Relaxed structures from a DFT study of one Ru atom on free-standing graphene with a single C vacancy

They can include metastable forms and reference structures, such as a clean host or a free molecule. Learned potentials proposed many of the starting structures, and made any amorphous part.

A slab (C71Ru, net moment 2 μB), relaxed in r2SCAN+rVV10:
72
Lattice="14.7285 0 0 -7.3642 12.7552 0 0 0 14" pbc="T T F"
C 7.36 0 6.116
C 7.361 1.416 6.13
C 8.59 2.125 6.141
C 6.133 3.542 6.147
C 8.589 3.542 6.132
C 9.817 4.25 6.14
C 7.36 4.251 6.124
C -2.459 5.671 6.13
C 2.452 5.671 6.14
C 4.906 5.668 6.132
C 7.361 5.669 6.133
C 9.816 5.668 6.122
C -1.231 6.379 6.112
C 1.224 6.379 6.114
C 3.679 6.376 6.119
C 6.134 6.379 6.143
C 8.588 6.378 6.14
C 11.042 6.377 6.114
C -3.683 7.792 6.129
C -1.23 7.795 6.08
C 1.224 7.794 6.076
C 3.677 7.792 6.121
C -2.457 8.502 6.11
C -0.003 8.503 6.068
C 2.45 8.502 6.097
C -0.003 9.919 6.075
C 2.449 9.919 6.128
C -1.229 10.628 6.112
C 1.222 10.628 6.096
C -1.228 12.045 6.137
C 1.221 12.045 6.119
C 9.807 -0.001 6.194
C 4.906 1.415 6.236
C 9.816 1.415 6.202
C 6.132 2.125 6.159
C 3.678 3.543 6.237
C 11.044 3.543 6.208
C 4.904 4.25 6.161
C 2.455 4.259 6.231
C 12.267 4.259 6.209
C -0.003 5.671 6.154
C 6.132 7.795 6.204
C 8.59 7.795 6.208
C 4.902 8.496 6.196
C 9.82 8.496 6.208
C -2.456 9.919 6.152
C -2.45 12.754 6.228
C 3.674 2.123 6.325
C 11.048 2.123 6.289
C -1.237 3.56 6.337
C -0.003 4.263 6.284
C 7.361 8.508 6.29
C -4.9 9.906 6.335
C 4.894 9.907 6.312
C -3.676 10.623 6.282
C 3.67 10.624 6.251
C -3.667 12.042 6.349
C 3.661 12.042 6.311
C 1.23 3.56 6.351
C 2.461 1.422 6.546
C 12.26 1.422 6.513
C 7.361 9.908 6.513
C -1.243 2.167 6.584
C 1.235 2.166 6.6
C -6.111 10.597 6.583
C 6.104 10.598 6.564
C -4.871 12.743 6.601
C 4.864 12.744 6.565
C -0.006 1.558 6.908
C -6.019 11.973 6.91
C 6.009 11.974 6.884
Ru 7.349 12.748 7.932
